Relaxed structures from a DFT study of In on Sn's site in free-standing monolayer 1T-SnSe2

They can include metastable forms and reference structures, such as a clean host or a free molecule. Learned potentials proposed many of the starting structures, and made any amorphous part.

A slab (InSe72Sn35, charge +1), relaxed in HSE06:
108
Lattice="22.9362 0 0 -11.4681 19.8634 0 0 0 19" pbc="T T F"
Se 17.082 1.187 7.503
Se 9.558 14.147 7.453
Se 13.345 1.117 7.621
Se 15.267 4.446 7.624
Se 13.362 7.715 7.631
Se 17.194 7.738 7.615
Se -3.793 11.043 7.608
Se 7.623 10.969 7.633
Se 11.476 10.981 7.605
Se 15.295 11.024 7.602
Se -5.697 14.347 7.597
Se 5.761 14.339 7.622
Se 13.398 14.32 7.598
Se -1.866 14.352 7.627
Se 1.953 14.353 7.647
Se -7.603 17.662 7.624
Se -3.787 17.665 7.643
Se 0.034 17.666 7.644
Se 3.856 17.676 7.623
Se 7.734 17.707 7.644
Se 5.719 1.106 7.733
Se 9.544 1.107 7.672
Se 7.615 4.394 7.719
Se 11.439 4.413 7.656
Se 19.125 4.449 7.657
Se -1.881 7.742 7.655
Se 1.922 7.706 7.732
Se 5.714 7.688 7.714
Se 9.533 7.69 7.663
Se 0.038 11.037 7.658
Se 3.839 11.022 7.683
Se 11.459 17.61 7.654
Se 1.887 1.137 7.841
Se 21.052 1.133 7.821
Se 0.016 4.407 7.796
Se 3.809 4.395 7.775
Sn 9.593 16.253 8.897
Sn 18.93 0.2 8.983
Sn 11.47 0.002 9.214
Sn 15.255 0.029 9.16
Sn 13.353 3.325 9.199
Sn 17.156 3.412 9.201
Sn 11.456 6.613 9.223
Sn -3.84 6.691 9.195
Sn 15.271 6.654 9.198
Sn 9.557 9.894 9.199
Sn 13.389 9.914 9.188
Sn -5.718 9.95 9.168
Sn -1.9 9.952 9.202
Sn -7.593 13.213 9.157
Sn -3.793 13.243 9.17
Sn 0.023 13.247 9.208
Sn 3.837 13.243 9.218
Sn 7.632 13.167 9.158
Sn 11.523 13.166 9.15
Sn -9.465 16.492 9.186
Sn -5.697 16.537 9.182
Sn -1.883 16.549 9.199
Sn 1.936 16.556 9.203
Sn 5.764 16.561 9.161
Sn -3.797 19.847 9.247
Sn 5.737 3.289 9.328
Sn 9.547 3.302 9.253
Sn 20.955 3.4 9.299
Sn 3.82 6.617 9.314
Sn 7.636 6.601 9.271
Sn -0.017 6.651 9.291
Sn 1.918 9.938 9.256
Sn 5.729 9.902 9.251
In -11.348 19.69 9.252
Sn -7.601 19.817 9.304
Sn 1.955 3.322 9.367
Se 15.277 2.213 10.733
Se -5.708 12.129 10.734
Se 9.573 12.144 10.713
Se 13.396 12.132 10.739
Se -7.596 15.36 10.74
Se -3.794 15.433 10.748
Se 11.425 15.439 10.668
Se 7.752 15.488 10.659
Se 5.868 18.809 10.681
Se 7.668 2.182 10.843
Se 11.481 2.201 10.786
Se 18.981 2.218 10.759
Se 9.564 5.513 10.813
Se 13.377 5.522 10.769
Se -2.003 5.647 10.827
Se 17.169 5.581 10.77
Se 3.826 8.843 10.845
Se 7.658 8.834 10.805
Se 11.473 8.832 10.767
Se -3.841 8.877 10.758
Se -0.006 8.866 10.818
Se 15.293 8.853 10.751
Se -1.897 12.153 10.759
Se 1.935 12.166 10.793
Se 5.763 12.159 10.783
Se 0.038 15.455 10.768
Se 3.887 15.48 10.758
Se -9.369 18.555 10.827
Se -5.658 18.711 10.806
Se -1.859 18.742 10.788
Se 1.971 18.766 10.764
Se 3.835 2.164 10.909
Se 1.877 5.539 10.903
Se 5.734 5.514 10.868
Se -0.199 2.657 11.194
Se 22.016 0.481 11.547

A slab (InSe72Sn35, net moment 1 μB), relaxed in HSE06:
108
Lattice="22.9362 0 0 -11.4681 19.8634 0 0 0 19" pbc="T T F"
Se 1.188 1.317 7.683
Se 21.739 1.322 7.678
Se 0 4.691 7.84
Se 9.524 1.09 7.901
Se 13.412 1.09 7.9
Se 3.782 4.396 7.868
Se 7.626 4.383 7.883
Se 11.468 4.408 7.889
Se 15.309 4.383 7.881
Se 19.153 4.397 7.866
Se 5.718 7.732 7.912
Se 9.563 7.731 7.921
Se 13.373 7.731 7.921
Se 17.218 7.732 7.91
Se -1.923 7.811 7.928
Se 1.923 7.811 7.929
Se -3.845 11.061 7.948
Se 3.845 11.061 7.95
Se 0 17.629 7.938
Se 5.639 1.016 8.016
Se 17.298 1.016 8.013
Se 7.653 11.047 7.977
Se 11.468 11.044 7.996
Se 15.283 11.047 7.975
Se 0 11.066 7.957
Se -5.775 14.374 8.002
Se -1.911 14.359 7.964
Se 1.912 14.359 7.964
Se 5.775 14.374 8.003
Se -3.861 17.645 8.002
Se 3.862 17.645 8.001
Se 9.554 14.374 8.081
Se 13.382 14.375 8.081
Se -7.693 17.708 8.135
Se 7.692 17.707 8.133
Se 11.468 17.659 8.211
Sn 5.703 3.301 9.434
Sn 9.55 3.31 9.45
Sn 13.386 3.31 9.449
Sn 17.233 3.302 9.432
Sn -1.801 3.409 9.379
Sn 1.798 3.411 9.379
Sn 7.684 -0.002 9.518
Sn 15.253 -0.001 9.516
Sn -3.811 6.644 9.457
Sn 3.81 6.644 9.458
Sn 7.637 6.607 9.463
Sn 11.468 6.61 9.467
Sn 15.299 6.607 9.461
Sn 0 6.739 9.515
Sn 5.737 9.93 9.513
Sn 9.557 9.913 9.529
Sn 13.379 9.913 9.528
Sn 17.199 9.93 9.511
Sn -1.927 9.972 9.515
Sn 1.927 9.972 9.516
Sn -3.827 13.243 9.534
Sn 3.827 13.243 9.536
Sn 0 13.253 9.522
Sn -1.904 16.548 9.528
Sn 1.905 16.548 9.528
Sn 0 19.86 9.468
Sn 7.652 13.222 9.585
Sn 11.468 13.222 9.626
Sn 15.284 13.222 9.585
Sn -5.72 16.508 9.608
Sn 5.72 16.509 9.608
Sn 9.575 16.53 9.716
Sn 13.361 16.529 9.716
Sn -7.475 19.723 9.864
Sn 7.477 19.725 9.86
In 11.472 19.787 9.904
Se 3.689 2.237 10.966
Se 7.62 2.212 11.027
Se 11.468 2.218 11.013
Se 15.316 2.212 11.026
Se 19.244 2.238 10.965
Se -1.931 5.532 11.021
Se 1.93 5.533 11.022
Se 5.696 5.486 11.009
Se 9.558 5.493 11.022
Se 13.379 5.493 11.022
Se 17.24 5.486 11.007
Se -0.001 2.357 11.066
Se -3.829 8.823 11.061
Se 3.829 8.823 11.063
Se 7.634 8.798 11.063
Se 11.468 8.784 11.071
Se 15.302 8.799 11.062
Se 0 8.89 11.095
Se -5.733 12.117 11.107
Se -1.902 12.148 11.094
Se 1.902 12.148 11.094
Se 5.733 12.118 11.108
Se 9.536 12.088 11.147
Se 13.4 12.088 11.147
Se -3.79 15.442 11.128
Se 3.79 15.443 11.128
Se 0 15.452 11.093
Se -1.891 18.768 11.073
Se 1.893 18.768 11.072
Se -7.609 15.414 11.19
Se 7.61 15.415 11.19
Se 11.468 15.402 11.274
Se -9.467 18.729 11.322
Se -5.566 18.705 11.258
Se 5.568 18.707 11.255
Se 9.469 18.732 11.318

A slab (InSe72Sn35, charge +2, net moment 1 μB), relaxed in rev-vdW-DF2:
108
Lattice="23.0873 0 0 -11.5437 19.9942 0 0 0 19" pbc="T T F"
Se 20.962 1.293 7.68
Se 11.6 17.507 7.69
Se 2.12 1.226 7.789
Se 17.131 1.196 7.808
Se 9.6 14.245 7.82
Se 5.838 1.122 7.947
Se 0.018 4.497 7.938
Se 3.889 4.501 7.942
Se 7.787 17.826 7.923
Se 9.626 1.112 8.027
Se 13.412 1.125 8.003
Se 7.724 4.464 7.997
Se 11.534 4.46 8.03
Se 15.345 4.502 8.005
Se 19.18 4.53 7.954
Se 1.921 7.807 8.034
Se 5.774 7.789 8.025
Se 9.624 7.769 8.033
Se 11.567 11.049 8.015
Se 7.678 11.062 8.009
Se 5.771 14.44 7.999
Se 13.509 14.353 7.97
Se -7.644 17.765 7.952
Se -3.829 17.76 8.044
Se 3.843 17.776 7.996
Se -1.94 7.8 8.063
Se 13.467 7.783 8.067
Se 17.301 7.806 8.087
Se -3.853 11.112 8.11
Se -0.01 11.119 8.086
Se 3.847 11.119 8.056
Se 15.404 11.091 8.094
Se -5.765 14.423 8.076
Se -1.926 14.435 8.09
Se 1.919 14.442 8.063
Se 0.003 17.772 8.058
In 11.505 19.974 8.414
Sn 19.008 0.148 9.243
Sn 9.629 16.395 9.254
Sn -1.967 3.429 9.449
Sn 3.929 0.022 9.493
Sn 1.978 3.398 9.486
Sn 17.259 3.402 9.546
Sn -9.561 16.584 9.465
Sn 7.718 0.003 9.618
Sn 11.524 0.005 9.647
Sn 15.316 0.011 9.565
Sn 9.618 3.338 9.63
Sn 13.44 3.348 9.621
Sn 5.8 3.354 9.556
Sn 0.002 6.705 9.626
Sn 3.857 6.689 9.612
Sn 7.696 6.667 9.63
Sn 5.762 9.985 9.647
Sn 9.615 9.972 9.628
Sn 7.664 13.266 9.573
Sn 11.571 13.253 9.561
Sn -5.74 16.651 9.641
Sn 5.746 16.652 9.586
Sn -3.865 6.713 9.664
Sn 11.536 6.665 9.657
Sn 15.374 6.686 9.676
Sn -5.767 10.004 9.723
Sn -1.924 10.014 9.703
Sn 1.92 10.012 9.67
Sn 13.473 9.978 9.683
Sn -7.667 13.297 9.678
Sn -3.838 13.328 9.71
Sn -0.004 13.332 9.693
Sn 3.835 13.33 9.653
Sn -1.917 16.658 9.677
Sn 1.913 16.658 9.653
Se 19.296 2.113 11.03
Se 11.472 15.663 11.045
Se 3.817 2.212 11.104
Se 7.791 15.622 11.083
Se 5.877 18.941 11.076
Se 11.479 19.962 11.131
Se 7.664 2.229 11.207
Se 11.545 2.225 11.241
Se 15.426 2.214 11.169
Se -1.909 5.498 11.207
Se 1.909 5.515 11.19
Se 5.756 5.531 11.205
Se 17.33 5.515 11.246
Se 9.606 5.551 11.243
Se 7.692 8.891 11.244
Se 5.791 12.244 11.239
Se 9.624 12.258 11.18
Se -7.74 15.598 11.223
Se 3.882 15.576 11.239
Se -5.816 18.899 11.2
Se 1.954 18.897 11.236
Se -0.018 2.418 11.264
Se 13.465 5.541 11.257
Se -3.841 8.877 11.313
Se 0.005 8.871 11.277
Se 3.845 8.879 11.257
Se 11.527 8.895 11.263
Se 15.382 8.883 11.309
Se -5.778 12.232 11.32
Se -1.917 12.225 11.313
Se 1.938 12.229 11.281
Se 13.438 12.254 11.258
Se -3.86 15.569 11.288
Se 0.014 15.564 11.283
Se -9.465 18.781 11.275
Se -1.934 18.893 11.261

A slab (InSe72Sn35, charge +1), relaxed in rev-vdW-DF2:
108
Lattice="23.0873 0 0 -11.5437 19.9942 0 0 0 19" pbc="T T F"
Se 1.205 1.283 7.645
Se 21.872 1.287 7.641
Se 9.596 1.09 7.837
Se 13.493 1.09 7.836
Se 3.809 4.412 7.792
Se 7.676 4.421 7.807
Se 11.543 4.434 7.811
Se 15.411 4.422 7.806
Se 19.276 4.415 7.791
Se 0 4.711 7.775
Se 5.762 7.777 7.829
Se 9.617 7.783 7.838
Se 13.47 7.783 7.838
Se 17.324 7.779 7.828
Se -1.929 7.86 7.848
Se 1.929 7.86 7.848
Se 0 11.14 7.888
Se 7.701 11.122 7.899
Se 11.543 11.137 7.922
Se 15.385 11.123 7.899
Se -3.865 11.151 7.878
Se 3.864 11.151 7.878
Se -5.808 14.475 7.939
Se -1.934 14.454 7.907
Se 1.934 14.454 7.907
Se 5.808 14.475 7.939
Se -3.887 17.758 7.944
Se 0 17.755 7.883
Se 3.888 17.758 7.942
Se 5.647 1.019 7.958
Se 17.442 1.02 7.956
Se 9.627 14.474 8.023
Se 13.46 14.474 8.023
Se -7.757 17.849 8.09
Se 7.757 17.848 8.087
Se 11.543 17.785 8.184
Sn -1.82 3.414 9.349
Sn 5.74 3.328 9.402
Sn 9.612 3.334 9.412
Sn 13.475 3.334 9.411
Sn 17.346 3.329 9.401
Sn 1.817 3.414 9.352
Sn -3.833 6.683 9.412
Sn 3.832 6.682 9.413
Sn 7.688 6.653 9.415
Sn 11.543 6.655 9.42
Sn 15.399 6.654 9.414
Sn 0.001 19.992 9.442
Sn 7.729 -0.002 9.496
Sn 15.36 -0.002 9.494
Sn -0.001 6.771 9.473
Sn -1.939 10.034 9.478
Sn 1.939 10.034 9.478
Sn 5.772 9.992 9.47
Sn 9.619 9.98 9.485
Sn 13.468 9.98 9.485
Sn 17.315 9.992 9.469
Sn -3.854 13.33 9.508
Sn 0 13.339 9.501
Sn 3.854 13.33 9.508
Sn -1.918 16.658 9.513
Sn 1.919 16.658 9.512
Sn 7.701 13.306 9.554
Sn 11.543 13.309 9.598
Sn 15.386 13.307 9.554
Sn -5.76 16.622 9.59
Sn 5.761 16.623 9.588
Sn 9.637 16.634 9.713
Sn 13.451 16.634 9.714
Sn -7.538 19.865 9.849
Sn 7.541 19.866 9.844
In 11.546 19.909 9.922
Se 7.671 2.236 11.033
Se 11.544 2.226 11.015
Se 15.417 2.236 11.031
Se 3.72 2.253 10.992
Se 19.366 2.254 10.991
Se 5.746 5.534 11.004
Se 9.61 5.537 11.015
Se 13.477 5.537 11.014
Se 17.34 5.535 11.003
Se -1.942 5.56 11.018
Se 1.941 5.56 11.02
Se -0.002 2.369 11.084
Se 7.683 8.847 11.055
Se 11.543 8.842 11.064
Se 15.403 8.847 11.055
Se -3.851 8.877 11.057
Se 0 8.922 11.089
Se 3.851 8.876 11.057
Se -5.76 12.192 11.11
Se -1.922 12.224 11.102
Se 1.923 12.224 11.102
Se 5.76 12.192 11.11
Se 9.608 12.164 11.149
Se 13.478 12.164 11.149
Se -3.819 15.528 11.142
Se 3.819 15.528 11.141
Se 0.001 15.556 11.113
Se -1.894 18.901 11.086
Se 1.896 18.901 11.085
Se -7.655 15.508 11.21
Se 7.655 15.508 11.209
Se 11.543 15.481 11.3
Se -5.612 18.836 11.271
Se 5.615 18.838 11.268
Se -9.517 18.85 11.359
Se 9.518 18.851 11.357

A slab (InSe72Sn35, net moment 1 μB), relaxed in rev-vdW-DF2:
108
Lattice="23.0873 0 0 -11.5437 19.9942 0 0 0 19" pbc="T T F"
Se 1.951 1.114 7.864
Se 5.783 1.105 7.883
Se 9.629 1.106 7.891
Se 13.472 1.104 7.904
Se 17.312 1.102 7.917
Se 21.115 1.115 7.886
Se -0.007 4.444 7.859
Se 7.7 4.446 7.882
Se 11.549 4.442 7.89
Se 15.397 4.441 7.899
Se 19.231 4.444 7.891
Se 3.857 4.451 7.869
Se -1.929 7.782 7.882
Se 1.926 7.784 7.877
Se 5.777 7.788 7.883
Se 9.622 7.787 7.892
Se 13.471 7.784 7.897
Se 17.312 7.781 7.893
Se -3.85 11.111 7.902
Se -0.001 11.114 7.901
Se 3.848 11.115 7.903
Se 7.697 11.121 7.908
Se 11.544 11.125 7.915
Se 15.39 11.114 7.906
Se -5.771 14.436 7.907
Se -1.922 14.438 7.91
Se 1.921 14.439 7.915
Se 5.769 14.441 7.921
Se 9.618 14.447 7.936
Se 13.464 14.44 7.924
Se 11.532 17.71 7.907
Se -7.698 17.758 7.891
Se -3.842 17.765 7.897
Se 0.003 17.766 7.91
Se 3.845 17.766 7.918
Se 7.69 17.761 7.924
Sn 1.92 3.307 9.448
In -0.001 0.001 9.502
Sn 3.827 0.005 9.475
Sn 7.693 0.003 9.487
Sn 11.544 0 9.503
Sn 5.769 3.329 9.479
Sn 9.619 3.332 9.485
Sn 13.47 3.33 9.495
Sn 17.322 3.325 9.51
Sn 21.173 3.307 9.477
Sn 0.002 6.65 9.459
Sn 3.85 6.658 9.471
Sn 7.696 6.664 9.484
Sn 11.544 6.666 9.486
Sn 15.394 6.663 9.496
Sn 19.24 6.658 9.486
Sn -5.772 9.997 9.501
Sn -1.924 9.992 9.493
Sn 1.924 9.992 9.493
Sn 5.772 9.997 9.498
Sn 9.619 10.003 9.505
Sn 13.468 10.003 9.507
Sn -7.697 13.336 9.515
Sn -3.85 13.332 9.506
Sn -0.001 13.329 9.515
Sn 3.848 13.33 9.514
Sn 7.693 13.336 9.526
Sn 11.542 13.345 9.54
Sn -9.63 16.688 9.524
Sn -5.779 16.67 9.492
Sn -1.927 16.664 9.508
Sn 1.924 16.663 9.519
Sn 5.775 16.666 9.523
Sn 3.85 19.992 9.516
Sn 7.717 19.99 9.526
Sn 9.623 16.688 9.553
Se 3.853 2.234 11.077
Se 7.698 2.229 11.084
Se 11.541 2.229 11.094
Se 15.386 2.23 11.107
Se 19.241 2.237 11.11
Se 0.012 2.286 11.095
Se 1.926 5.549 11.063
Se -1.919 5.555 11.076
Se 5.774 5.555 11.078
Se 9.622 5.557 11.086
Se 13.465 5.558 11.093
Se 17.315 5.559 11.095
Se -3.846 8.88 11.095
Se 0 8.87 11.084
Se 3.847 8.874 11.089
Se 7.695 8.88 11.094
Se 11.544 8.882 11.099
Se 15.393 8.884 11.099
Se -5.769 12.213 11.109
Se -1.928 12.21 11.104
Se 1.923 12.207 11.107
Se 5.766 12.206 11.114
Se 9.617 12.21 11.121
Se 13.473 12.213 11.118
Se 3.844 15.548 11.119
Se 7.686 15.542 11.131
Se -7.688 15.551 11.11
Se -3.854 15.554 11.104
Se -0.005 15.551 11.113
Se 11.551 15.55 11.141
Se -9.571 18.88 11.115
Se -5.769 18.893 11.085
Se -1.928 18.891 11.1
Se 1.916 18.889 11.113
Se 5.761 18.889 11.119
Se 9.591 18.88 11.138

A slab (InSe72Sn35, charge -1), relaxed in rev-vdW-DF2:
108
Lattice="23.0873 0 0 -11.5437 19.9942 0 0 0 19" pbc="T T F"
Se 1.965 1.135 7.885
Se 5.781 1.108 7.905
Se 9.624 1.109 7.899
Se 13.466 1.109 7.903
Se 17.307 1.109 7.913
Se 21.121 1.135 7.89
Se 7.695 4.442 7.902
Se 11.545 4.441 7.902
Se 15.394 4.442 7.909
Se -0.001 4.453 7.887
Se 3.849 4.451 7.906
Se 19.237 4.451 7.913
Se -1.924 7.782 7.895
Se 1.923 7.783 7.893
Se 5.772 7.779 7.898
Se 9.62 7.776 7.901
Se 13.47 7.776 7.903
Se 17.315 7.778 7.904
Se -3.846 11.108 7.897
Se 0 11.111 7.897
Se 3.846 11.109 7.896
Se 7.694 11.106 7.899
Se 11.545 11.11 7.904
Se 15.395 11.105 7.901
Se -5.765 14.436 7.892
Se -1.92 14.438 7.896
Se 1.922 14.439 7.897
Se 5.766 14.438 7.895
Se 9.614 14.435 7.908
Se 13.474 14.434 7.907
Se 11.544 17.724 7.886
Se -7.687 17.767 7.884
Se -3.84 17.768 7.891
Se 0.001 17.771 7.897
Se 3.842 17.77 7.896
Se 7.687 17.768 7.889
In 0.001 -0.001 9.502
Sn 3.814 0 9.496
Sn 7.688 0 9.495
Sn 11.544 0 9.498
Sn 15.4 0 9.502
Sn 19.274 0.001 9.503
Sn -1.906 3.302 9.503
Sn 1.906 3.302 9.498
Sn 5.758 3.325 9.503
Sn 9.616 3.33 9.499
Sn 13.472 3.33 9.504
Sn 17.328 3.325 9.511
Sn 0 6.649 9.49
Sn -3.843 6.657 9.501
Sn 3.844 6.658 9.496
Sn 7.692 6.662 9.498
Sn 11.544 6.665 9.499
Sn 15.396 6.662 9.504
Sn -5.772 9.997 9.499
Sn -1.923 9.993 9.495
Sn 1.924 9.992 9.493
Sn 5.772 9.997 9.495
Sn 9.621 10.001 9.5
Sn 13.467 10.001 9.501
Sn -7.699 13.337 9.497
Sn -3.851 13.332 9.494
Sn 0 13.329 9.496
Sn 3.852 13.332 9.494
Sn 7.7 13.337 9.498
Sn 11.544 13.344 9.506
Sn -9.637 16.69 9.498
Sn -5.784 16.67 9.487
Sn -1.928 16.664 9.493
Sn 1.928 16.664 9.496
Sn 5.784 16.669 9.492
Sn 9.636 16.692 9.5
Se 3.858 2.226 11.109
Se 7.702 2.225 11.099
Se 11.543 2.223 11.099
Se 15.385 2.226 11.106
Se 19.231 2.227 11.116
Se 0.002 2.271 11.114
Se -1.929 5.561 11.091
Se 1.932 5.561 11.087
Se 5.779 5.557 11.099
Se 9.622 5.555 11.097
Se 13.464 5.556 11.101
Se 17.309 5.558 11.106
Se -3.85 8.889 11.096
Se 0.001 8.885 11.091
Se 3.851 8.888 11.093
Se 7.698 8.885 11.096
Se 11.543 8.883 11.098
Se 15.39 8.886 11.1
Se -5.771 12.216 11.095
Se -1.925 12.218 11.093
Se 1.925 12.218 11.093
Se 5.772 12.214 11.094
Se 9.62 12.211 11.101
Se 13.468 12.212 11.101
Se -7.692 15.542 11.087
Se 7.694 15.541 11.09
Se 11.544 15.541 11.111
Se -3.849 15.552 11.089
Se -0.001 15.552 11.093
Se 3.849 15.551 11.092
Se -9.575 18.859 11.112
Se -5.762 18.885 11.086
Se -1.921 18.885 11.093
Se 1.92 18.884 11.097
Se 5.763 18.885 11.091
Se 9.578 18.858 11.115
